Relaxed structures: Im-3m Na(110) on Cmcm FeAl6(111)

12 cells of Na(110) on 3 of FeAl6(111), with [1-1-5] along [01-1]; the film is strained by −0.1% and −2.2% in the plane and +1.0% along its normal. The learned potential PET-MAD placed the film on the substrate, for up to three pairs of terminations. DFT then relaxed up to 6 Å on each side of the interface, with the rest of the substrate held and the rest of the film rigid, and the same atoms of each slab alone.

The interface (Al108Fe18Na48), relaxed in r2SCAN+rVV10:
174
Lattice="-4.1867 9.9193 0 -10.443 -9.9193 0 0 0 35.84" pbc="T T F"
Al -9.11 -3.307 6.718
Al -4.233 -3.307 6.718
Al -10.507 -0.757 6.718
Al -5.631 -0.757 6.718
Al -3.543 6.612 6.718
Al -4.941 9.162 6.718
Al -10.603 -7.58 6.915
Al -9.913 2.34 6.915
Al -5.037 2.34 6.915
Al -8.057 -5.925 6.998
Al -7.367 3.994 6.998
Al -2.49 3.994 6.998
Al -12.36 1.241 7.068
Al -7.483 1.241 7.068
Al -2.607 1.241 7.068
Fe -13.016 -1.123 7.333
Fe -8.14 -1.123 7.333
Fe -3.263 -1.123 7.333
Al -11.64 -2.978 7.832
Al -6.764 -2.978 7.832
Al -6.074 6.941 7.832
Al -10.479 -5.217 8.123
Al -5.602 -5.217 8.123
Al -4.913 4.702 8.123
Al -14.082 0.469 8.895
Al -9.205 0.469 8.895
Al -4.329 0.469 8.895
Fe -9.252 -7.059 8.992
Fe -8.562 2.861 8.992
Fe -3.685 2.861 8.992
Al -11.677 -0.687 9.186
Al -6.801 -0.687 9.186
Al -1.924 -0.687 9.186
Al -9.168 -2.273 9.29
Al -4.291 -2.273 9.29
Al -3.602 7.646 9.29
Al -8.038 -4.848 9.485
Al -11.03 2.459 9.5
Al -6.153 2.459 9.5
Al -1.276 2.459 9.5
Al -7.348 5.072 9.485
Al -2.472 5.072 9.485
Al -11.27 -3.059 10.808
Al -6.394 -3.059 10.808
Al -5.704 6.861 10.808
Al -10.072 -5.63 10.88
Al -9.382 4.29 10.88
Al -4.506 4.29 10.88
Al -8.825 -8.188 11.166
Al -8.135 1.732 11.166
Al -3.259 1.732 11.166
Al -10.524 0.157 11.258
Al -5.648 0.157 11.258
Al -0.771 0.157 11.258
Fe -8.895 -3.429 11.451
Fe -4.018 -3.429 11.451
Fe -3.328 6.49 11.451
Al -12.956 -1.02 11.576
Al -8.079 -1.02 11.576
Al -3.203 -1.02 11.576
Al -7.587 -5.304 12.115
Al -6.897 4.615 12.115
Al -2.02 4.615 12.115
Al -11.23 -7.487 12.527
Al -10.54 2.433 12.527
Al -5.663 2.433 12.527
Al -10.02 -1.858 13.074
Al -5.144 -1.859 13.072
Al -4.448 8.064 13.085
Fe -9.911 -9.36 13.217
Fe -9.219 0.557 13.213
Fe -4.345 0.558 13.211
Al -12.44 -3.048 13.389
Al -7.573 -3.049 13.393
Al -6.876 6.871 13.397
Al -9.978 -4.624 13.48
Al -5.102 -4.62 13.481
Al -4.41 5.302 13.471
Al -8.738 -7.2 13.781
Al -11.72 0.174 13.834
Al -6.839 0.177 13.834
Al -1.967 0.183 13.828
Al -8.055 2.72 13.772
Al -3.17 2.725 13.778
Al -12.025 -5.4 15.134
Al -7.146 -5.418 15.137
Al -6.462 4.499 15.101
Al -10.828 -7.946 15.153
Al -10.126 1.963 15.155
Al -5.24 1.963 15.159
Al -11.27 -2.118 15.433
Al -6.388 -2.139 15.431
Al -13.777 -0.57 15.428
Al -8.901 -0.604 15.396
Al -4.024 -0.603 15.395
Al -5.715 7.847 15.437
Fe -9.623 -5.765 15.646
Fe -8.934 4.155 15.642
Fe -4.059 4.168 15.631
Al -8.832 -3.374 15.779
Al -3.952 -3.371 15.781
Al -3.276 6.577 15.751
Al -8.398 -7.633 16.524
Al -7.685 2.308 16.511
Al -2.82 2.322 16.523
Al -6.385 0.131 16.842
Al -11.246 0.142 16.872
Al -1.492 0.162 16.907
Al -5.255 5.786 17.219
Al -10.791 -4.155 17.296
Al -5.922 -4.17 17.308
Fe -9.941 -1.8 17.334
Fe -5.074 -1.802 17.336
Fe -4.385 8.116 17.351
Al -10.828 -6.929 17.655
Al -10.118 2.968 17.658
Al -5.253 3.013 17.654
Al -8.364 -5.263 17.797
Al -7.654 4.695 17.778
Al -2.816 4.734 17.774
Al -12.403 -2.128 17.902
Al -7.533 -2.136 17.901
Al -2.671 -2.123 17.923
Al -8.857 0.369 18.012
Al -4.015 0.379 17.992
Al -13.75 0.356 18.077
Na -6.292 -0.135 20.066
Na -11.095 0.235 20.103
Na -4.561 -2.889 20.171
Na -9.369 -2.652 20.189
Na -1.63 -0.155 20.162
Na -3.413 2.601 20.174
Na -8.011 2.677 20.157
Na -5.656 5.274 20.248
Na -11.567 -4.897 20.328
Na -9.363 -7.438 20.393
Na -6.733 -5.263 20.404
Na -3.479 7.663 20.415
Na -4.447 -0.473 23.147
Na -7.101 -2.953 23.194
Na -13.64 0.028 23.195
Na -8.003 0.652 23.188
Na -5.377 3.142 23.222
Na -8.385 4.933 23.235
Na -9.66 -5.435 23.321
Na -10.699 -1.771 23.308
Na -1.819 1.989 23.274
Na -10.984 2.433 23.266
Na -2.81 5.653 23.331
Na -5.858 7.448 23.257
Na -9.678 -7.801 26.234
Na -7.068 -5.321 26.234
Na -10.204 -3.668 26.234
Na -4.457 -2.841 26.234
Na -13.34 -2.015 26.234
Na -7.593 -1.188 26.234
Na -1.846 -0.361 26.234
Na -10.729 0.465 26.234
Na -4.982 1.292 26.234
Na -8.118 2.945 26.234
Na -2.372 3.772 26.234
Na -5.508 5.425 26.234
Na -9.941 -5.73 29.219
Na -7.33 -3.251 29.219
Na -10.466 -1.597 29.219
Na -4.719 -0.771 29.219
Na -13.602 0.056 29.219
Na -7.855 0.883 29.219
Na -2.109 1.709 29.219
Na -10.992 2.536 29.219
Na -5.245 3.362 29.219
Na -8.381 5.016 29.219
Na -2.634 5.842 29.219
Na -5.77 7.495 29.219

The strained slab of Im-3m Na(110) alone (Na48), relaxed in r2SCAN+rVV10:
48
Lattice="-4.1867 9.9193 0 -10.443 -9.9193 0 0 0 22.4" pbc="T T F"
Na -9.705 -7.827 6.708
Na -10.204 -3.664 6.717
Na -4.421 -2.867 6.742
Na -13.344 -2.006 6.728
Na -7.609 -1.174 6.718
Na -1.82 -0.371 6.724
Na -10.759 0.506 6.724
Na -2.348 3.765 6.728
Na -5.5 5.438 6.702
Na -7.067 -5.329 6.786
Na -5.003 1.241 6.773
Na -8.117 2.976 6.777
Na -9.962 -5.697 9.715
Na -7.378 -3.278 9.685
Na -4.722 -0.763 9.727
Na -13.555 0.038 9.742
Na -7.837 0.886 9.72
Na -2.08 1.726 9.729
Na -5.205 3.357 9.72
Na -8.357 4.973 9.747
Na -5.755 7.47 9.726
Na -10.435 -1.645 9.75
Na -10.981 2.464 9.757
Na -2.63 5.864 9.755
Na -9.678 -7.816 12.712
Na -7.068 -5.337 12.712
Na -10.204 -3.683 12.712
Na -4.457 -2.857 12.712
Na -13.34 -2.03 12.712
Na -7.593 -1.204 12.712
Na -1.846 -0.377 12.712
Na -10.729 0.45 12.712
Na -4.982 1.276 12.712
Na -8.118 2.93 12.712
Na -2.371 3.756 12.712
Na -5.507 5.409 12.712
Na -9.941 -5.746 15.697
Na -7.33 -3.266 15.697
Na -10.466 -1.613 15.697
Na -4.719 -0.786 15.697
Na -13.602 0.04 15.697
Na -7.855 0.867 15.697
Na -2.108 1.694 15.697
Na -10.991 2.52 15.697
Na -5.245 3.347 15.697
Na -8.381 5 15.697
Na -2.634 5.827 15.697
Na -5.77 7.48 15.697
